Relaxed crystal structures

Ca2Ga2O2Se3 (P-3m1), relaxed in r2SCAN+rVV10:
{"group": "P-3m1", "cell": {"a": 3.813, "c": 14.827}, "sites": [["Ca", "2d", "1/3", "2/3", 0.1232], ["Ga", "2d", "1/3", "2/3", 0.6861], ["O", "2d", "1/3", "2/3", 0.8061], ["Se", "1a", 0, 0, 0], ["Se", "2d", "1/3", "2/3", 0.388]]}

CaGa2O2Se2 (P-3m1), relaxed in r2SCAN+rVV10:
{"group": "P-3m1", "cell": {"a": 3.693, "c": 11.471}, "sites": [["Ca", "1a", 0, 0, 0], ["O", "2d", "1/3", "2/3", 0.0979], ["Ga", "2d", "1/3", "2/3", 0.2532], ["Se", "2d", "1/3", "2/3", 0.646]]}

Ga2OSe2 (P-3m1), relaxed in r2SCAN+rVV10:
{"group": "P-3m1", "cell": {"a": 3.779, "c": 8.989}, "sites": [["Ga", "2c", 0, 0, 0.1948], ["O", "1a", 0, 0, 0], ["Se", "2d", "1/3", "2/3", 0.3165]]}

Ga2Se3 (I-4m2), relaxed in r2SCAN+rVV10:
{"group": "I-4m2", "cell": {"a": 3.838, "c": 17.378}, "sites": [["Se", "2a", 0, 0, 0], ["Ga", "4f", 0, 0.5, 0.0936], ["Se", "4e", 0, 0, 0.3295]]}

GaSe (C2/m), relaxed in r2SCAN+rVV10:
{"group": "C2/m", "cell": {"a": 14.144, "b": 3.745, "c": 8.037, "beta": 104.65}, "sites": [["Ga", "4i", 0.0856, 0, 0.0252], ["Ga", "4i", 0.4771, 0, 0.6356], ["Se", "4i", 0.6363, 0, 0.8707], ["Se", "4i", 0.1347, 0, 0.3414]]}

Ga2Se3 (R3m), relaxed in r2SCAN+rVV10:
{"group": "R3m", "cell": {"a": 3.782, "c": 28.29}, "sites": [["Se", "3a", 0, 0, 0], ["Ga", "3a", 0, 0, 0.7059], ["Se", "3a", 0, 0, 0.7887], ["Ga", "3a", 0, 0, 0.5106], ["Se", "3a", 0, 0, 0.2217]]}

Ga2Se3 (R3m), relaxed in r2SCAN:
{"group": "R3m", "cell": {"a": 3.797, "c": 29.089}, "sites": [["Se", "3a", 0, 0, 0], ["Ga", "3a", 0, 0, 0.7048], ["Se", "3a", 0, 0, 0.7854], ["Ga", "3a", 0, 0, 0.5061], ["Se", "3a", 0, 0, 0.2157]]}
